Relaxed point defects in Cd3ZnTe4 (I-42m)

Each is one defect in a periodic cell, named by the atoms that it adds and removes. Nearby atoms may have rearranged, and its site needn't be the most stable one. Unless it was free, the lattice is the bulk crystal's, which may come from another functional.

Bi in place of one Te atom (BiCd18Te23Zn6, charge +1, atomic moments summing to 1.4 μB), relaxed in r2SCAN+rVV10:
48
Lattice="3.2043 -9.6129 -6.395 3.2043 9.6129 -6.395 9.6129 -3.2043 6.395" pbc="T T T"
Cd 6.414 -3.227 -9.603
Te 7.934 -4.904 -7.942
Te 4.814 -1.621 -7.947
Te 11.288 -1.548 -7.891
Bi 7.923 1.508 -7.856
Te 4.893 4.901 -7.909
Zn 6.412 -6.418 -6.412
Cd 9.59 -3.237 -6.383
Zn 6.29 -0.118 -6.425
Zn 12.809 -0.002 -6.38
Te 7.943 -7.908 -4.858
Te 4.916 -4.89 -4.857
Te 11.294 -4.892 -4.865
Te 14.334 -1.553 -4.859
Te 7.931 -1.508 -4.882
Te 4.896 1.517 -4.89
Te 11.29 1.534 -4.871
Te 7.942 4.879 -4.87
Te 4.88 7.933 -4.865
Cd 6.488 -9.669 -3.25
Cd 3.146 -6.351 -3.257
Cd 9.633 -6.403 -3.184
Cd 6.416 -3.189 -3.189
Cd 12.799 -3.219 -3.19
Cd 3.208 0.003 -3.198
Cd 9.606 0.019 -3.201
Cd 6.421 3.191 -3.208
Te 11.12 -8.125 -1.529
Te 8.161 -4.659 -1.547
Te 4.732 -1.669 -1.53
Te 11.152 -1.654 -1.548
Te 1.688 1.687 -1.543
Te 8.088 1.685 -1.524
Te 11.133 4.73 -1.52
Cd 6.48 -6.338 -0.068
Cd 12.763 -6.461 0.023
Zn 3.232 -3.197 0.007
Zn 9.654 -3.153 0.009
Cd 0.013 0.008 -0.021
Cd 6.417 -0.001 -0.001
Cd 12.814 0.005 0.003
Zn 9.611 3.203 0.005
Te 11.143 -4.718 1.533
Te 8.095 -1.671 1.536
Te 11.137 1.681 1.525
Cd 9.605 -6.39 3.185
Cd 6.422 -3.209 3.179
Cd 9.622 0.008 3.192

Bi in place of one Te atom (BiCd18Te23Zn6, charge +3), loosely relaxed in r2SCAN+rVV10:
48
Lattice="3.2043 -9.6129 -6.395 3.2043 9.6129 -6.395 9.6129 -3.2043 6.395" pbc="T T T"
Cd 6.521 -3.257 -9.597
Te 4.87 -1.61 -8.022
Te 7.951 -4.941 -7.928
Te 11.232 -1.526 -7.859
Te 5.18 4.732 -7.819
Bi 6.838 2.199 -7.5
Cd 3.261 -3.334 -6.483
Zn 6.459 -6.476 -6.425
Cd 9.634 -3.336 -6.398
Cd 9.323 3.312 -6.332
Zn 6.046 -0.65 -5.995
Te 14.163 -1.614 -5.029
Te 5.182 1.628 -5.025
Te 11.16 1.551 -4.964
Te 8.018 -7.872 -4.864
Te 5.029 -4.879 -4.883
Te 4.823 7.962 -4.94
Te 11.34 -4.923 -4.847
Te 8.051 -1.617 -4.794
Te 8.008 5.136 -4.642
Cd 2.804 -6.075 -3.879
Cd 6.8 -9.949 -3.583
Cd 12.769 -3.203 -3.174
Cd 9.669 0.032 -3.154
Cd 9.66 -6.368 -3.135
Cd 6.503 -3.248 -3.094
Cd 6.579 3.3 -3.119
Cd 3.031 -0.226 -3.017
Te 11.149 -8.145 -1.571
Te 1.727 1.756 -1.624
Te 11.115 -1.727 -1.518
Te 4.838 -1.645 -1.512
Te 8.177 1.698 -1.51
Te 11.258 4.687 -1.467
Te 8.057 -4.834 -1.434
Zn 9.526 -9.525 -0.071
Cd 0.068 0.117 -0.09
Zn 9.573 -3.245 0.011
Cd 12.74 -0.03 -0.041
Cd 6.508 0.057 0.019
Zn 9.669 3.193 0.036
Zn 3.34 -3.109 0.087
Te 11.236 -4.779 1.434
Te 8.126 -1.686 1.531
Te 11.226 1.695 1.52
Cd 9.411 -6.255 2.928
Cd 9.631 0.042 3.095
Cd 6.592 -3.087 3.396

Bi in place of one Te atom (BiCd18Te23Zn6, charge +2, atomic moments summing to 2 μB), loosely relaxed in r2SCAN+rVV10:
48
Lattice="3.2043 -9.6129 -6.395 3.2043 9.6129 -6.395 9.6129 -3.2043 6.395" pbc="T T T"
Cd 6.415 -3.239 -9.613
Te 4.887 -1.54 -7.965
Te 7.929 -4.898 -7.934
Te 11.301 -1.549 -7.908
Bi 7.883 1.472 -7.903
Te 4.868 4.895 -7.926
Zn 6.414 -6.427 -6.422
Cd 9.611 -3.244 -6.404
Zn 6.274 -0.139 -6.257
Te 7.943 -7.91 -4.865
Te 4.923 -4.876 -4.885
Te 11.305 -4.886 -4.865
Te 7.965 -1.537 -4.853
Te 14.343 -1.54 -4.867
Te 11.283 1.485 -4.874
Te 4.877 1.553 -4.858
Te 7.896 4.888 -4.877
Te 4.882 7.92 -4.876
Cd 6.502 -9.681 -3.277
Cd 3.149 -6.313 -3.284
Cd 9.646 -6.412 -3.208
Cd 6.395 -3.195 -3.186
Cd 12.793 -3.198 -3.202
Cd 3.19 -0.003 -3.192
Cd 9.604 0.007 -3.163
Cd 6.422 3.194 -3.174
Te 8.125 -4.706 -1.567
Te 11.143 -8.098 -1.539
Te 4.739 -1.655 -1.537
Te 11.135 -1.683 -1.531
Te 1.681 1.683 -1.541
Te 8.093 1.689 -1.514
Te 11.133 4.718 -1.528
Zn 9.629 -9.61 -0.024
Cd 12.794 -6.416 0
Zn 3.218 -3.188 -0.045
Zn 9.623 -3.181 0.01
Cd 6.427 0.001 0.001
Cd 12.791 0.007 -0.005
Zn 9.614 3.205 0.008
Cd 6.527 -6.283 0.085
Te 11.142 -4.72 1.52
Te 8.089 -1.681 1.533
Te 11.128 1.677 1.529
Cd 9.597 -6.387 3.164
Cd 6.431 -3.22 3.174
Cd 9.618 -0.002 3.191
Cd 9.621 -3.205 6.37

Bi in place of one Te atom (BiCd48Te63Zn16, charge -1), relaxed in r2SCAN+rVV10:
128
Lattice="0 -12.8172 -12.7899 -12.8172 0 -12.7899 12.8172 0 -12.7899" pbc="T T T"
Cd -3.179 -12.812 -35.178
Cd 3.163 -12.781 -35.15
Cd 0.03 -9.65 -35.147
Bi 1.505 -11.311 -33.492
Cd -3.171 -9.611 -31.967
Cd 3.172 -9.648 -32.014
Zn -0.002 -6.425 -31.977
Te -1.537 -11.313 -30.423
Te 4.907 -11.291 -30.439
Te 1.533 -7.911 -30.438
Cd -9.615 -12.814 -28.769
Cd -3.213 -12.81 -28.764
Cd 0.004 -9.608 -28.804
Cd 6.409 -9.621 -28.78
Cd 3.199 -6.407 -28.776
Te -4.732 -11.132 -27.107
Te 1.68 -11.139 -27.123
Te 8.083 -11.143 -27.119
Te -1.676 -8.091 -27.117
Te 4.733 -8.086 -27.114
Te 1.675 -4.734 -27.119
Cd -6.409 -12.813 -25.573
Cd 0.004 -12.816 -25.58
Zn -9.609 -9.61 -25.577
Zn -3.203 -9.608 -25.586
Zn 3.203 -9.615 -25.595
Zn 9.604 -9.622 -25.595
Cd -6.408 -6.41 -25.569
Cd -0.003 -6.409 -25.575
Cd 6.407 -6.41 -25.568
Zn 3.194 -3.213 -25.594
Cd -0.002 -0.001 -25.545
Te -8.085 -11.143 -24.07
Te -1.683 -11.136 -24.052
Te 4.725 -11.131 -24.052
Te 11.118 -11.116 -24.071
Te 1.687 -8.094 -24.053
Te 8.093 -8.092 -24.055
Te -1.68 -4.722 -24.053
Te 4.726 -4.724 -24.055
Te 1.699 -1.7 -24.07
Te -4.724 -8.097 -24.047
Cd -6.435 -9.616 -22.384
Cd -0.001 -9.612 -22.383
Cd 6.418 -9.615 -22.38
Cd -9.609 -6.441 -22.382
Cd -3.203 -6.407 -22.39
Cd 3.202 -6.4 -22.383
Cd 9.61 -6.407 -22.373
Cd 0.003 -3.179 -22.385
Cd 6.409 -3.207 -22.371
Te -4.891 -11.295 -20.721
Te 1.526 -11.292 -20.72
Te 7.945 -11.29 -20.719
Te -7.915 -7.923 -20.704
Te -1.526 -7.936 -20.718
Te 4.883 -7.934 -20.724
Te 11.286 -7.919 -20.732
Te -4.881 -4.883 -20.726
Te 1.525 -4.878 -20.721
Te 7.932 -4.886 -20.716
Te -1.547 -1.546 -20.709
Te 4.891 -1.533 -20.735
Zn 6.418 -12.813 -19.193
Cd -3.214 -9.617 -19.18
Cd 3.207 -9.611 -19.175
Zn -6.401 -6.404 -19.199
Zn 0.002 -6.404 -19.194
Zn 6.41 -6.41 -19.187
Cd -9.611 -3.213 -19.179
Cd -3.211 -3.21 -19.181
Cd 3.208 -3.181 -19.18
Cd 9.61 -3.208 -19.173
Zn 0.01 -0.005 -19.185
Zn 6.389 -0.009 -19.192
Te -1.519 -11.298 -17.658
Te 4.89 -11.299 -17.656
Te -4.887 -7.927 -17.655
Te 1.52 -7.928 -17.657
Te 7.933 -7.933 -17.661
Te -7.922 -4.89 -17.654
Te -1.521 -4.893 -17.653
Te 4.887 -4.889 -17.662
Te 11.297 -4.887 -17.658
Te -4.89 -1.521 -17.652
Te 7.93 -1.521 -17.659
Te 1.512 -1.548 -17.629
Cd 0.001 -9.615 -15.983
Cd 6.413 -9.608 -15.988
Cd -3.203 -6.411 -15.987
Cd 3.209 -6.405 -15.986
Cd 9.614 -6.41 -15.988
Cd -6.41 -3.203 -15.989
Cd 0.004 -3.218 -15.972
Cd 6.407 -3.205 -15.99
Cd 12.813 -3.205 -15.987
Cd 3.211 0.001 -16.01
Cd 9.61 -0.005 -15.987
Te 1.676 -11.139 -14.32
Te -1.681 -8.088 -14.325
Te 4.732 -8.086 -14.329
Te -4.73 -4.731 -14.325
Te 1.686 -4.735 -14.314
Te 8.087 -4.731 -14.325
Te -8.088 -1.683 -14.325
Te -1.683 -1.684 -14.32
Te 4.729 -1.68 -14.324
Te 11.14 -1.677 -14.324
Cd 0.004 -6.411 -12.779
Zn -3.204 -3.205 -12.792
Zn 3.211 -3.206 -12.792
Zn 9.613 -3.204 -12.797
Cd 6.41 -0.004 -12.784
Te 1.677 -8.087 -11.278
Te -1.686 -4.725 -11.262
Te 4.725 -4.727 -11.256
Te -4.725 -1.688 -11.263
Te 1.683 -1.685 -11.261
Te 8.096 -1.682 -11.262
Cd 0.005 -3.215 -9.588
Cd 6.411 -3.203 -9.597
Cd -3.211 0.001 -9.592
Cd 3.207 0 -9.595
Te 1.53 -4.892 -7.929
Te -1.525 -1.527 -7.932
Te 4.885 -1.523 -7.928
Zn 0 -0.003 -6.4
Te 1.525 -1.521 -4.868

Bi in place of one Te atom (BiCd48Te63Zn16, atomic moments summing to 0.7 μB), relaxed in r2SCAN+rVV10:
128
Lattice="0 -12.8172 -12.7899 -12.8172 0 -12.7899 12.8172 0 -12.7899" pbc="T T T"
Bi 1.434 -11.313 -33.492
Zn -0.001 -6.456 -32.011
Cd 3.294 -9.681 -31.912
Zn -0.052 -12.771 -31.816
Te 1.528 -7.979 -30.475
Te 4.935 -11.365 -30.391
Te -1.61 -11.266 -30.357
Cd -0.008 -9.596 -28.752
Cd 3.179 -6.426 -28.788
Te 8.068 -11.156 -27.132
Te -4.749 -11.125 -27.092
Te 1.673 -11.135 -27.1
Te -1.678 -8.064 -27.091
Te 4.716 -8.08 -27.107
Te 1.675 -4.733 -27.115
Zn -3.202 -9.607 -25.581
Zn 3.202 -9.612 -25.575
Cd 6.394 -6.396 -25.56
Zn 3.187 -3.191 -25.577
Cd 0.01 -0.019 -25.575
Cd -0.005 -6.384 -25.547
Te -8.051 -11.116 -24.094
Te 11.089 -11.147 -24.107
Te 8.079 -8.094 -24.065
Te -1.686 -11.129 -24.044
Te 4.721 -11.134 -24.043
Te -4.708 -8.068 -24.05
Te 1.681 -8.087 -24.044
Te -1.671 -4.683 -24.028
Te 4.712 -4.719 -24.048
Te 1.722 -1.647 -24.03
Cd -9.573 -12.701 -22.352
Cd 12.784 -9.662 -22.423
Cd -6.386 -9.606 -22.398
Cd 0.001 -9.61 -22.376
Cd 6.409 -9.612 -22.379
Cd -3.186 -6.386 -22.384
Cd 3.199 -6.402 -22.375
Cd 9.59 -6.404 -22.391
Cd 0.025 -3.15 -22.37
Te 11.273 -7.938 -20.756
Te -4.888 -11.299 -20.712
Te 1.523 -11.293 -20.715
Te 7.93 -11.295 -20.715
Te -7.937 -7.956 -20.72
Te -1.528 -7.93 -20.716
Te 4.878 -7.932 -20.717
Te -4.882 -4.88 -20.717
Te 1.515 -4.874 -20.716
Te 7.927 -4.891 -20.717
Te -1.502 -1.47 -20.693
Te 4.898 -1.531 -20.74
Cd -3.204 -9.618 -19.179
Cd 3.199 -9.608 -19.174
Cd 9.601 -9.588 -19.194
Zn -6.414 -6.41 -19.19
Zn -0.003 -6.407 -19.189
Zn 6.393 -6.402 -19.185
Cd -3.195 -3.188 -19.183
Cd 3.192 -3.17 -19.199
Cd 9.639 -3.24 -19.183
Zn 6.429 -0.05 -19.197
Te -1.517 -11.297 -17.656
Te 4.883 -11.3 -17.657
Te -4.889 -7.926 -17.661
Te 1.515 -7.924 -17.653
Te 7.917 -7.917 -17.652
Te -7.946 -4.901 -17.66
Te -1.527 -4.883 -17.661
Te 4.872 -4.865 -17.669
Te 11.319 -4.929 -17.664
Te 7.957 -1.555 -17.654
Te -4.903 -1.538 -17.654
Te 1.505 -1.544 -17.611
Cd 3.199 -12.815 -15.985
Cd -6.406 -9.581 -15.972
Cd -0.001 -9.613 -15.984
Cd 6.402 -9.611 -15.993
Cd -3.207 -6.397 -15.988
Cd 3.2 -6.385 -16.001
Cd 9.609 -6.407 -15.984
Cd -6.422 -3.228 -15.986
Cd -0.009 -3.23 -15.96
Cd 6.406 -3.211 -15.989
Cd 12.814 -3.224 -16.005
Cd -3.263 -0.033 -15.932
Cd 3.187 -0.03 -15.944
Te 1.679 -11.136 -14.323
Te -1.691 -8.087 -14.337
Te 4.727 -8.068 -14.343
Te -4.733 -4.732 -14.317
Te 1.678 -4.738 -14.308
Te 8.086 -4.73 -14.319
Te -8.094 -1.69 -14.333
Te -1.682 -1.687 -14.308
Te 4.735 -1.703 -14.299
Te 11.146 -1.691 -14.333
Zn -3.236 -9.613 -12.832
Zn 3.215 -9.596 -12.812
Cd -0.005 -6.421 -12.787
Cd 6.399 -6.408 -12.784
Zn -3.191 -3.226 -12.786
Zn 3.204 -3.221 -12.78
Zn 9.613 -3.203 -12.802
Cd -6.401 -0.033 -12.788
Cd -0.004 -0.001 -12.769
Cd 6.403 -0.007 -12.772
Te 1.662 -8.107 -11.285
Te -1.678 -4.737 -11.257
Te -4.713 -1.7 -11.26
Te 1.683 -1.69 -11.254
Te 8.088 -1.696 -11.254
Te 4.713 -4.749 -11.242
Cd 3.17 -6.447 -9.598
Cd -6.401 -3.216 -9.595
Cd 0.001 -3.212 -9.586
Cd 6.396 -3.215 -9.593
Cd -3.207 -0.002 -9.591
Cd 3.2 -0.002 -9.588
Cd 9.608 0.001 -9.599
Te 1.524 -4.898 -7.926
Te -1.524 -1.531 -7.929
Te 4.881 -1.53 -7.927
Cd 3.197 -3.205 -6.392
Zn -0.002 -0.004 -6.402
Zn 6.405 -0.003 -6.399
Te 1.518 -1.524 -4.866
Cd -3.198 -0.009 -3.204
